Relaxed surfaces of SiFe5Ni6 (Pmmm)

Miller indices refer to the conventional cell with roughly a = 10.7 Å, b = 3.6 Å, c = 3.5 Å. A slab's termination, or an adsorbate's site, needn't be the most stable one. Unless it was free, the lattice is the bulk crystal's, which may come from another functional.

A (311) slab (30 Fe, 36 Ni and 6 Si atoms, net moment 107.7 μB), relaxed in r2SCAN:
72
Lattice="5.0022 0 0 -2.5444 12.9905 0 0 0 24.3909" pbc="T T F"
Fe -0.216 8.596 7.033
Fe 3.597 2.102 7.071
Si 2.34 4.267 7.079
Fe 1.053 6.417 7.055
Ni 3.548 6.386 7.124
Ni 2.312 8.581 7.13
Fe -1.401 10.751 7.068
Ni 1.115 10.781 7.137
Fe 2.394 12.936 7.089
Ni -0.108 12.959 7.134
Ni 1.122 2.169 7.189
Ni -0.17 4.238 7.18
Fe 1.264 0.721 9.13
Ni 3.768 0.771 9.114
Ni 2.503 2.901 9.142
Ni 1.221 5.035 9.113
Ni -0.03 7.211 9.072
Fe 2.46 7.229 9.149
Ni -1.285 9.393 9.097
Fe 1.204 9.389 9.136
Fe -0.036 11.571 9.141
Ni 2.47 11.575 9.124
Si -0.017 2.893 9.176
Fe 3.706 5.078 9.157
Ni -0.007 1.454 11.164
Si 2.501 1.455 11.192
Fe 1.245 3.627 11.199
Ni 3.746 3.595 11.169
Fe -0.01 5.783 11.185
Ni 2.483 5.769 11.172
Fe -1.272 7.947 11.172
Ni 1.219 7.945 11.168
Ni -0.039 10.127 11.172
Fe 2.466 10.116 11.171
Ni -1.297 12.305 11.192
Fe 1.198 12.279 11.16
Ni 1.239 2.13 13.199
Fe 3.746 2.156 13.231
Ni -0.019 4.308 13.219
Fe 2.478 4.319 13.22
Fe 1.214 6.488 13.219
Ni 3.725 6.49 13.223
Fe -0.048 8.652 13.206
Ni 2.461 8.666 13.219
Fe -1.302 10.808 13.192
Ni 1.198 10.84 13.222
Ni -0.05 12.981 13.227
Si 2.444 12.98 13.199
Fe 2.485 7.206 15.242
Fe 1.239 9.357 15.234
Si -0.04 11.542 15.215
Ni 2.441 11.534 15.249
Fe 1.222 0.724 15.261
Ni 3.721 0.674 15.277
Fe -0.022 2.864 15.25
Ni 2.474 2.861 15.267
Ni 1.227 5.042 15.294
Fe 3.741 5.046 15.255
Ni -0.027 7.224 15.319
Ni -1.279 9.4 15.278
Ni 0.112 10.197 17.211
Ni -1.18 12.266 17.201
Ni 0.05 1.476 17.257
Fe 2.551 1.499 17.302
Fe 1.343 3.684 17.323
Ni 3.829 3.655 17.254
Ni 2.632 5.854 17.261
Fe -1.111 8.018 17.336
Ni 1.397 8.049 17.267
Si 2.605 10.168 17.312
Fe 1.348 12.333 17.32
Fe 0.159 5.839 17.358

A (100) slab (5 Fe, 6 Ni and 1 Si atoms, net moment 17.8 μB), relaxed in r2SCAN with the first 4 atoms held:
12
Lattice="3.5473 0 0 0 3.5269 0 0 0 23.0138" pbc="T T F"
Fe 0 0 10.593
Ni 1.774 1.763 10.582
Fe 1.774 0 12.372
Ni 0 1.763 12.372
Ni 1.774 1.763 7.038
Si 0 0 7.184
Fe 1.774 0 8.839
Ni 0 1.763 8.801
Fe 0 0 14.15
Ni 1.774 1.763 14.162
Ni 0 1.763 15.861
Fe 1.774 0 15.987

A (211) slab (25 Fe, 30 Ni and 5 Si atoms, net moment 90.4 μB), relaxed in r2SCAN with the first 24 atoms held:
60
Lattice="5.0022 0 0 -0.0289 11.725 0 0 0 25.083" pbc="T T F"
Si 0 0 10.463
Ni 2.501 0 10.463
Fe 1.229 9.589 10.838
Ni 3.73 9.626 10.856
Ni -0.014 7.482 11.227
Fe 2.487 7.472 11.222
Ni 1.243 5.329 11.594
Fe 3.744 5.329 11.594
Fe 0 3.186 11.966
Ni 2.501 3.176 11.961
Ni 3.759 1.032 12.332
Fe 1.258 1.069 12.35
Ni -0.014 10.658 12.725
Si 2.487 10.658 12.725
Fe 3.744 8.522 13.1
Ni 1.243 8.559 13.118
Fe 0 6.405 13.484
Ni 2.501 6.415 13.489
Fe 1.258 4.262 13.856
Ni 3.759 4.262 13.856
Ni 0.014 2.109 14.223
Fe 2.516 2.119 14.228
Fe 3.773 0.002 14.612
Ni 1.243 11.69 14.594
Ni 1.069 7.3 7.226
Fe 3.566 7.356 7.172
Fe 4.799 5.199 7.412
Ni 2.342 5.235 7.513
Fe 1.083 3.128 7.787
Ni 3.563 3.085 7.877
Si 2.371 1.017 8.192
Ni 4.874 1.011 8.277
Fe 3.631 10.618 8.532
Ni 1.154 10.705 8.632
Ni 2.474 8.566 8.921
Fe 4.976 8.56 8.965
Ni 3.731 6.399 9.321
Fe 1.214 6.397 9.369
Ni 4.983 4.238 9.659
Fe 2.477 4.263 9.732
Ni 1.24 2.111 10.06
Fe 3.726 2.138 10.1
Si 0.004 9.596 14.95
Ni 2.484 9.586 14.985
Fe 1.274 7.451 15.352
Ni 3.764 7.49 15.383
Fe 2.516 5.334 15.702
Ni 0.004 5.341 15.807
Fe 3.807 3.166 16.112
Ni 1.299 3.169 16.164
Fe 0.043 1.072 16.494
Ni 2.542 1.054 16.456
Ni 3.834 10.621 16.791
Fe 1.355 10.713 16.868
Ni 0.138 8.605 17.157
Si 2.619 8.602 17.256
Ni 1.425 6.502 17.586
Fe 3.933 6.524 17.642
Ni 2.801 4.427 17.849
Fe 0.317 4.331 17.945

A (411) slab (30 Fe, 36 Ni and 6 Si atoms, net moment 107.9 μB), relaxed in r2SCAN with the first 28 atoms held:
72
Lattice="5.0022 0 0 -0.0577 14.5787 0 0 0 24.7776" pbc="T T F"
Ni 1.214 10.745 10.431
Fe 3.716 10.715 10.402
Ni -0.043 12.862 10.709
Si 2.458 12.862 10.709
Fe 1.258 0.431 11.015
Ni 3.759 0.401 10.986
Fe 0 2.563 11.307
Ni 2.501 2.554 11.299
Ni 1.243 4.715 11.618
Fe 3.744 4.715 11.618
Ni -0.014 6.875 11.937
Fe 2.487 6.867 11.929
Fe 1.229 8.999 12.221
Ni 3.73 9.029 12.25
Si -0.029 11.146 12.528
Ni 2.472 11.146 12.528
Ni 1.214 13.263 12.806
Fe 3.716 13.293 12.834
Ni 0.014 0.838 13.118
Fe 2.516 0.846 13.126
Fe 1.258 2.999 13.437
Ni 3.759 2.999 13.437
Fe 0 5.151 13.749
Ni 2.501 5.159 13.756
Fe 3.744 7.283 14.04
Ni 1.243 7.313 14.069
Ni -0.014 9.43 14.347
Si 2.487 9.43 14.347
Ni 4.927 1.555 7.227
Si 2.479 1.769 7.194
Fe 1.119 3.804 7.355
Ni 3.671 3.777 7.41
Fe 4.903 5.959 7.647
Ni 2.419 5.932 7.714
Ni 1.159 8.108 8.034
Fe 3.647 8.097 7.967
Fe 2.403 10.246 8.291
Ni 4.913 10.268 8.341
Fe 1.101 12.383 8.566
Ni 3.61 12.441 8.667
Ni 2.345 14.565 8.764
Si 4.834 14.51 8.909
Ni 1.244 2.129 9.197
Fe 3.754 2.146 9.251
Ni 0.008 4.291 9.461
Fe 2.503 4.293 9.52
Fe 1.256 6.436 9.821
Ni 3.765 6.45 9.783
Fe -0.007 8.59 10.13
Ni 2.498 8.599 10.108
Ni 3.693 11.522 14.65
Fe 1.202 11.58 14.661
Ni 2.438 13.689 14.947
Fe 4.94 13.703 14.929
Fe 3.747 1.285 15.231
Ni 1.239 1.274 15.262
Ni 0.02 3.466 15.559
Fe 2.536 3.464 15.551
Ni 3.894 5.679 15.907
Fe 1.371 5.606 16.013
Ni 2.607 7.803 16.119
Si 0.112 7.761 16.176
Ni 1.322 9.859 16.395
Fe 3.857 9.905 16.5
Ni -0.001 12.03 16.727
Fe 2.509 12.027 16.776
Ni 3.755 14.163 17.021
Fe 1.281 14.171 17.076
Ni 2.522 1.742 17.326
Fe -0.004 1.722 17.362
Ni 1.235 3.775 17.61
Fe 3.72 3.98 17.581

A (411) slab (30 Fe, 36 Ni and 6 Si atoms, net moment 108.9 μB), relaxed in r2SCAN with the first 28 atoms held:
72
Lattice="5.0022 0 0 -0.0577 14.5787 0 0 0 24.7442" pbc="T T F"
Fe 1.229 6.431 10.397
Ni 3.73 6.431 10.397
Fe -0.029 8.584 10.709
Ni 2.472 8.592 10.716
Ni 1.214 10.745 11.029
Fe 3.716 10.715 11
Ni -0.043 12.862 11.307
Si 2.458 12.862 11.307
Fe 1.258 0.431 11.613
Ni 3.759 0.401 11.585
Fe 0 2.563 11.905
Ni 2.501 2.554 11.897
Ni 1.243 4.715 12.216
Fe 3.744 4.715 12.216
Ni -0.014 6.875 12.535
Fe 2.487 6.867 12.528
Fe 1.229 8.999 12.819
Ni 3.73 9.029 12.848
Si -0.029 11.146 13.126
Ni 2.472 11.146 13.126
Ni 1.214 13.263 13.404
Fe 3.716 13.293 13.433
Ni 0.014 0.838 13.717
Fe 2.516 0.846 13.724
Fe 1.258 2.999 14.036
Ni 3.759 2.999 14.036
Fe 0 5.151 14.347
Ni 2.501 5.159 14.355
Fe 0.057 11.893 7.193
Ni 2.528 12.059 7.167
Fe 3.666 14.115 7.362
Ni 1.154 14.142 7.461
Si 2.409 1.652 7.646
Ni 4.914 1.625 7.737
Fe 1.12 3.787 7.934
Ni 3.605 3.743 7.99
Fe 4.802 5.936 8.235
Ni 2.341 5.915 8.307
Ni 1.11 8.08 8.621
Fe 3.589 8.084 8.567
Fe 2.353 10.248 8.786
Ni 4.856 10.237 8.884
Fe 1.212 12.406 9.185
Ni 3.721 12.443 9.207
Ni 2.546 0 9.489
Si -0.032 14.573 9.54
Ni 1.271 2.126 9.764
Fe 3.756 2.154 9.817
Ni 0.011 4.284 10.038
Fe 2.506 4.285 10.121
Fe 3.741 7.275 14.615
Ni 1.226 7.309 14.673
Si 2.464 9.439 14.908
Ni 4.937 9.423 14.952
Ni 3.685 11.543 15.244
Fe 1.189 11.576 15.249
Fe -0.036 13.74 15.54
Ni 2.449 13.726 15.517
Fe 3.873 1.335 15.931
Ni 1.373 1.355 15.878
Ni 0.139 3.509 16.136
Fe 2.671 3.489 16.187
Ni 3.899 5.684 16.445
Fe 1.409 5.645 16.492
Ni 2.609 7.821 16.695
Si 0.094 7.766 16.791
Ni 1.293 9.857 16.98
Fe 3.826 9.919 17.098
Fe 2.381 12.037 17.322
Ni 4.919 12.051 17.319
Ni 3.614 14.104 17.57
Fe 1.097 14.307 17.571

A (111) slab (25 Fe, 30 Ni and 5 Si atoms, net moment 90.6 μB), relaxed in r2SCAN with the first 24 atoms held:
60
Lattice="5.0022 0 0 -2.5155 10.8954 0 0 0 26.3251" pbc="T T F"
Si 0 0 11.132
Ni 2.501 0 11.132
Fe -1.258 5.448 11.132
Ni 1.243 5.448 11.132
Fe 0 3.429 11.941
Ni 2.501 3.418 11.939
Fe -1.258 8.883 11.943
Ni 1.243 8.924 11.952
Ni 3.759 1.397 12.747
Fe 1.258 1.438 12.756
Fe 0 6.892 12.758
Ni 2.501 6.903 12.761
Fe 1.258 4.874 13.567
Ni 3.759 4.874 13.567
Si 0 10.321 13.567
Ni 2.501 10.321 13.567
Ni 0.014 2.844 14.373
Fe 2.516 2.855 14.375
Ni -1.243 8.35 14.387
Fe 1.258 8.309 14.377
Ni 1.272 0.823 15.181
Fe 3.773 0.864 15.191
Ni 0.014 6.329 15.195
Fe 2.516 6.318 15.192
Fe -0.27 4.537 7.138
Ni 2.254 4.487 7.256
Fe 1.146 2.488 7.893
Ni 3.642 2.503 7.937
Ni 2.435 8.02 8.03
Fe -0.096 8.063 7.953
Ni -1.258 6.05 8.635
Ni -0.051 0.54 8.74
Si 2.455 0.533 8.712
Fe 1.225 6.053 8.703
Ni 0.022 3.999 9.445
Ni -1.255 9.519 9.471
Fe 1.223 9.468 9.476
Fe 2.522 4.018 9.556
Ni 1.252 1.982 10.305
Fe 3.758 2.011 10.327
Ni 0.004 7.488 10.31
Fe 2.515 7.469 10.364
Ni 1.272 4.299 16.016
Fe 3.768 4.299 15.973
Ni -0.022 9.748 16.032
Si 2.51 9.761 15.974
Fe 0.006 2.277 16.795
Ni 2.511 2.267 16.838
Fe -1.222 7.702 16.771
Ni 1.269 7.76 16.835
Ni 3.841 0.258 17.578
Fe 0.071 5.71 17.648
Fe 1.357 0.38 17.676
Ni 2.551 5.735 17.707
Ni 3.836 3.739 18.302
Ni 2.66 9.245 18.307
Fe 1.355 3.72 18.359
Si 0.161 9.277 18.422
Ni -0.957 7.335 19.058
Fe 1.528 7.267 19.164

A (001) slab (15 Fe, 18 Ni and 3 Si atoms, net moment 53.5 μB), relaxed in r2SCAN with the first 12 atoms held:
36
Lattice="3.5473 0 0 0 10.6044 0 0 0 22.9572" pbc="T T F"
Ni 1.774 0 10.597
Ni 0 1.731 10.597
Ni 1.774 3.512 10.597
Ni 0 5.302 10.597
Ni 1.774 7.093 10.597
Ni 0 8.874 10.597
Si 0 0 12.36
Fe 1.774 1.772 12.36
Fe 0 3.523 12.36
Fe 1.774 5.302 12.36
Fe 0 7.081 12.36
Fe 1.774 8.832 12.36
Ni 1.774 3.527 7.114
Ni 0 5.302 7.107
Ni 1.774 7.078 7.114
Ni 0 1.717 7.207
Ni 0 8.888 7.207
Ni 1.774 0 7.3
Fe 1.774 1.832 8.836
Fe 0 3.57 8.819
Fe 1.774 5.302 8.812
Fe 0 7.035 8.819
Fe 1.774 8.773 8.836
Si 0 0 8.875
Ni 1.774 0 14.085
Ni 0 1.747 14.13
Ni 0 5.302 14.141
Ni 0 8.858 14.13
Ni 1.774 3.507 14.156
Ni 1.774 7.097 14.156
Si 0 0 15.747
Fe 0 3.523 15.842
Fe 0 7.081 15.842
Fe 1.774 1.716 15.941
Fe 1.774 8.889 15.941
Fe 1.774 5.302 15.956

A (010) slab (15 Fe, 18 Ni and 3 Si atoms, net moment 53.8 μB), relaxed in r2SCAN with the first 12 atoms held:
36
Lattice="3.5269 0 0 0 10.6044 0 0 0 23.0082" pbc="T T F"
Ni 1.763 0 10.617
Fe 0 1.772 10.617
Ni 1.763 3.512 10.617
Fe 0 5.302 10.617
Ni 1.763 7.093 10.617
Fe 0 8.832 10.617
Si 0 0 12.391
Ni 1.763 1.731 12.391
Fe 0 3.523 12.391
Ni 1.763 5.302 12.391
Fe 0 7.081 12.391
Ni 1.763 8.874 12.391
Fe 0 1.804 6.989
Fe 0 5.302 7.027
Fe 0 8.8 6.989
Ni 1.763 3.528 7.139
Ni 1.763 7.076 7.139
Ni 1.763 0 7.207
Si 0 0 8.846
Ni 1.763 1.749 8.845
Fe 0 3.522 8.843
Ni 1.763 5.302 8.843
Fe 0 7.083 8.843
Ni 1.763 8.856 8.845
Ni 1.763 0 14.093
Fe 0 1.775 14.179
Ni 1.763 3.474 14.208
Fe 0 5.302 14.169
Ni 1.763 7.13 14.208
Fe 0 8.83 14.179
Si 0 0 15.88
Ni 1.763 1.59 15.921
Ni 1.763 5.302 15.859
Ni 1.763 9.015 15.921
Fe 0 3.61 15.975
Fe 0 6.994 15.975

A (301) slab (25 Fe, 30 Ni and 5 Si atoms, net moment 90.8 μB), relaxed in r2SCAN with the first 24 atoms held:
60
Lattice="3.5473 0 0 0 14.9801 0 0 0 25.4173" pbc="T T F"
Fe 1.774 1.236 10.838
Ni 1.774 3.737 10.841
Fe 1.774 6.237 10.844
Ni 1.774 8.714 10.825
Fe 1.774 11.227 10.841
Ni 1.774 13.74 10.857
Ni 0 0.02 12.115
Si 0 2.491 12.089
Ni 0 4.962 12.063
Fe 0 7.476 12.081
Ni 0 9.981 12.089
Fe 0 12.486 12.098
Ni 1.774 1.246 13.338
Fe 1.774 3.746 13.341
Ni 1.774 6.223 13.321
Fe 1.774 8.736 13.338
Fe 1.774 13.725 13.334
Ni 1.774 11.249 13.354
Si 0 0 14.586
Ni 0 2.471 14.56
Fe 0 4.985 14.578
Ni 0 7.49 14.586
Fe 0 9.995 14.594
Ni 0 12.509 14.612
Fe 0 2.453 7.166
Ni 0 9.78 7.172
Fe 0 12.342 7.156
Ni 0 14.914 7.23
Ni 0 5.012 7.254
Si 0 7.372 7.251
Ni 1.774 1.28 8.302
Fe 1.774 3.754 8.312
Ni 1.774 6.28 8.298
Fe 1.774 8.73 8.341
Ni 1.774 11.202 8.254
Fe 1.774 13.724 8.322
Fe 0 0.01 9.615
Ni 0 2.52 9.606
Si 0 4.975 9.634
Ni 0 7.449 9.612
Fe 0 9.985 9.614
Ni 0 12.481 9.567
Fe 1.774 1.243 15.831
Ni 1.774 3.728 15.84
Fe 1.774 6.238 15.811
Fe 1.774 11.204 15.777
Ni 1.774 8.74 15.874
Ni 1.774 13.726 15.871
Fe 0 2.502 17.09
Ni 0 4.997 17.144
Fe 0 7.525 17.115
Ni 0 10.023 17.146
Si 0 12.497 17.065
Ni 0 14.942 17.134
Ni 1.774 11.482 18.116
Ni 1.774 1.348 18.213
Ni 1.774 6.349 18.208
Fe 1.774 3.859 18.266
Fe 1.774 8.899 18.288
Fe 1.774 13.901 18.318

A (111) slab (25 Fe, 30 Ni and 5 Si atoms, net moment 90.6 μB), relaxed in r2SCAN:
60
Lattice="5.0022 0 0 -2.5155 10.8954 0 0 0 25.5169" pbc="T T F"
Fe -0.119 8.053 7.149
Fe 1.086 2.557 7.15
Ni 2.403 7.993 7.227
Ni 3.559 2.45 7.254
Si 2.429 0.526 7.912
Ni -0.043 0.551 7.942
Ni -1.256 6.037 7.91
Fe 1.215 5.978 7.885
Ni -0.004 4.017 8.63
Fe 2.506 4.034 8.705
Ni -1.256 9.517 8.652
Fe 1.226 9.479 8.671
Ni 1.257 1.999 9.493
Ni 0.028 7.489 9.48
Fe 2.531 7.469 9.544
Fe 3.762 2.027 9.556
Ni 2.496 0.011 10.326
Fe -1.239 5.453 10.326
Ni 1.255 5.458 10.302
Si 2.484 10.884 10.335
Ni 2.5 3.428 11.139
Fe 0.003 3.453 11.121
Fe -1.251 8.887 11.112
Ni 1.246 8.925 11.139
Fe 1.254 1.448 11.949
Fe -0.005 6.889 11.934
Ni 3.761 1.4 11.953
Ni 2.498 6.899 11.957
Fe 1.258 4.874 12.758
Ni 3.759 4.874 12.758
Si 0 10.321 12.758
Ni 2.501 10.321 12.758
Ni 0.018 2.848 13.559
Fe 2.521 2.858 13.582
Ni -1.246 8.347 13.564
Fe 1.262 8.299 13.567
Ni 1.27 0.823 14.378
Fe 3.767 0.86 14.404
Ni 0.015 6.319 14.378
Fe 2.513 6.294 14.396
Ni 1.261 4.29 15.214
Fe 3.755 4.294 15.191
Ni 0.019 9.737 15.191
Si 2.518 9.758 15.181
Fe -0.015 2.278 15.973
Ni 2.488 2.258 16.036
Fe -1.246 7.72 15.961
Ni 1.258 7.748 16.023
Fe 1.29 0.268 16.846
Fe 0.01 5.714 16.812
Ni 3.771 0.23 16.865
Ni 2.52 5.73 16.887
Ni 3.771 3.71 17.607
Fe 1.3 3.769 17.632
Si 0.086 9.221 17.604
Ni 2.559 9.196 17.575
Ni 0.113 1.754 18.29
Ni -1.043 7.297 18.263
Fe 2.634 1.694 18.368
Fe 1.43 7.19 18.367

A (310) slab (25 Fe, 30 Ni and 5 Si atoms, net moment 90.8 μB), relaxed in r2SCAN with the first 24 atoms held:
60
Lattice="3.5269 0 0 0 15.0234 0 0 0 25.442" pbc="T T F"
Ni 1.763 6.255 10.834
Ni 1.763 8.776 10.818
Ni 1.763 11.289 10.808
Ni 1.763 13.767 10.834
Ni 1.763 1.222 10.86
Ni 1.763 3.735 10.851
Si 0 0 12.086
Fe 0 2.507 12.083
Fe 0 4.999 12.095
Fe 0 7.512 12.086
Fe 0 10.024 12.078
Fe 0 12.516 12.09
Ni 1.763 1.256 13.338
Ni 1.763 8.768 13.338
Ni 1.763 11.288 13.322
Ni 1.763 13.802 13.312
Ni 1.763 3.734 13.364
Ni 1.763 6.248 13.354
Fe 0 0.005 14.594
Si 0 2.513 14.59
Fe 0 5.02 14.587
Fe 0 7.512 14.598
Fe 0 10.024 14.59
Fe 0 12.537 14.582
Fe 0 12.436 7.148
Fe 0 2.494 7.191
Fe 0 5.013 7.171
Fe 0 7.572 7.157
Si 0 10.011 7.241
Fe 0 14.958 7.213
Ni 1.763 6.278 8.248
Ni 1.763 1.217 8.298
Ni 1.763 3.75 8.28
Ni 1.763 8.784 8.286
Ni 1.763 11.244 8.292
Ni 1.763 13.711 8.307
Fe 0 2.498 9.574
Fe 0 5 9.567
Fe 0 7.503 9.565
Fe 0 10.011 9.639
Si 0 12.505 9.615
Fe 0 15.008 9.58
Ni 1.763 1.283 15.821
Ni 1.763 3.752 15.815
Ni 1.763 6.246 15.846
Ni 1.763 11.283 15.848
Ni 1.763 13.793 15.833
Ni 1.763 8.765 15.861
Fe 0 0.015 17.127
Fe 0 10.032 17.149
Fe 0 2.506 17.184
Si 0 5.037 17.183
Fe 0 7.55 17.198
Fe 0 12.533 17.178
Ni 1.763 3.827 18.208
Ni 1.763 6.24 18.238
Ni 1.763 1.275 18.263
Ni 1.763 8.786 18.299
Ni 1.763 11.276 18.292
Ni 1.763 13.805 18.277

A (210) slab (20 Fe, 24 Ni and 4 Si atoms, net moment 72.5 μB), relaxed in r2SCAN with the first 20 atoms held:
48
Lattice="3.5269 0 0 0 12.7588 0 0 0 25.4485" pbc="T T F"
Ni 1.763 3.905 10.529
Fe 0 10.3 10.519
Si 0 0 11.008
Ni 1.763 6.379 11.008
Fe 0 2.459 11.496
Ni 1.763 8.854 11.486
Fe 0 4.901 11.997
Ni 1.763 11.32 11.97
Ni 1.763 0.986 12.482
Fe 0 7.366 12.482
Ni 1.763 3.411 12.994
Fe 0 9.831 12.967
Ni 1.763 5.878 13.477
Fe 0 12.272 13.467
Si 0 1.972 13.956
Ni 1.763 8.352 13.956
Fe 0 4.432 14.445
Ni 1.763 10.826 14.435
Ni 1.763 0.534 14.918
Fe 0 6.873 14.945
Fe 0 5.596 7.187
Ni 1.763 12.059 7.255
Ni 1.763 1.873 7.605
Fe 0 8.285 7.646
Ni 1.763 4.33 8.104
Si 0 10.804 8.121
Ni 1.763 6.858 8.432
Fe 0 0.509 8.481
Ni 1.763 9.411 8.891
Fe 0 2.926 8.967
Fe 0 5.38 9.524
Ni 1.763 11.793 9.592
Ni 1.763 1.453 10.035
Fe 0 7.873 9.986
Ni 1.763 2.944 15.412
Fe 0 9.326 15.453
Ni 1.763 5.396 15.898
Fe 0 11.791 15.915
Fe 0 1.471 16.531
Ni 1.763 7.842 16.483
Si 0 3.964 16.949
Ni 1.763 10.34 17.001
Ni 1.763 0.063 17.318
Fe 0 6.388 17.382
Ni 1.763 2.563 17.78
Fe 0 8.88 17.789
Ni 1.763 4.898 18.223
Fe 0 11.563 18.264

A (011) slab (25 Fe, 30 Ni and 5 Si atoms, net moment 90.4 μB), relaxed in r2SCAN with the first 24 atoms held:
60
Lattice="5.0022 0 0 0 10.6044 0 0 0 25.3948" pbc="T T F"
Ni 3.759 1.731 10.822
Fe 1.258 1.772 10.822
Fe 1.258 5.302 10.822
Ni 3.759 5.302 10.822
Fe 1.258 8.832 10.822
Ni 3.759 8.874 10.822
Ni 0.014 0 12.072
Si 2.516 0 12.072
Ni 0.014 3.512 12.072
Fe 2.516 3.523 12.072
Ni 0.014 7.093 12.072
Fe 2.516 7.081 12.072
Ni 1.272 1.731 13.323
Fe 3.773 1.772 13.323
Ni 1.272 5.302 13.323
Fe 3.773 5.302 13.323
Fe 3.773 8.832 13.323
Ni 1.272 8.874 13.323
Si 0.029 0 14.573
Ni 2.53 0 14.573
Fe 0.029 3.523 14.573
Ni 2.53 3.512 14.573
Fe 0.029 7.081 14.573
Ni 2.53 7.093 14.573
Fe 2.449 3.499 7.143
Fe 2.449 7.106 7.143
Si 2.367 0 7.239
Ni 4.893 0 7.168
Ni 4.968 3.529 7.216
Ni 4.968 7.075 7.216
Ni 1.242 1.731 8.283
Fe 3.733 1.766 8.284
Ni 1.316 5.302 8.261
Fe 3.796 5.302 8.324
Fe 3.733 8.839 8.284
Ni 1.242 8.873 8.283
Ni 2.486 0 9.62
Si 4.98 0 9.586
Fe 0.025 3.531 9.607
Ni 2.523 3.508 9.555
Fe 0.025 7.074 9.607
Ni 2.523 7.097 9.555
Ni 3.767 1.748 15.846
Fe 1.262 1.794 15.793
Fe 1.271 5.302 15.795
Ni 3.783 5.302 15.841
Fe 1.262 8.811 15.793
Ni 3.767 8.856 15.846
Ni 0.007 0 17.093
Si 2.558 0 17.051
Ni 0.024 3.517 17.145
Fe 2.535 3.546 17.082
Ni 0.024 7.087 17.145
Fe 2.535 7.059 17.082
Ni 1.451 1.699 18.154
Ni 1.326 5.302 18.199
Ni 1.451 8.905 18.154
Fe 3.932 1.785 18.285
Fe 3.848 5.302 18.264
Fe 3.932 8.82 18.285

A (110) slab (20 Fe, 24 Ni and 4 Si atoms, net moment 71.5 μB), relaxed in r2SCAN with the first 18 atoms held:
48
Lattice="3.5269 0 0 0 11.182 0 0 0 27.5985" pbc="T T F"
Si 0 0 11.554
Fe 0 5.591 11.554
Ni 1.763 3.893 12.122
Ni 1.763 9.541 12.103
Fe 0 2.243 12.674
Fe 0 7.841 12.671
Ni 1.763 0.563 13.236
Ni 1.763 6.154 13.236
Fe 0 4.466 13.8
Fe 0 10.064 13.798
Ni 1.763 8.414 14.35
Ni 1.763 2.767 14.369
Si 0 1.125 14.918
Fe 0 6.716 14.918
Ni 1.763 5.018 15.486
Ni 1.763 10.666 15.467
Fe 0 3.369 16.038
Fe 0 8.966 16.036
Fe 0 7.601 7.131
Ni 1.763 0.307 7.732
Ni 1.763 6.104 7.751
Fe 0 4.402 8.085
Si 0 10.032 8.234
Ni 1.763 8.514 8.601
Ni 1.763 2.778 8.748
Fe 0 1.186 9.198
Fe 0 6.708 9.31
Ni 1.763 4.992 9.879
Ni 1.763 10.63 9.915
Fe 0 3.351 10.43
Fe 0 8.944 10.439
Ni 1.763 1.641 10.991
Ni 1.763 7.295 10.951
Ni 1.763 1.694 16.604
Ni 1.763 7.279 16.607
Fe 0 0.015 17.178
Fe 0 5.594 17.16
Ni 1.763 3.914 17.708
Ni 1.763 9.565 17.696
Si 0 2.209 18.336
Fe 0 7.843 18.262
Ni 1.763 0.593 18.824
Ni 1.763 6.107 18.902
Fe 0 4.453 19.418
Fe 0 10.155 19.413
Ni 1.763 2.774 19.797
Ni 1.763 8.428 19.833
Fe 0 6.854 20.4
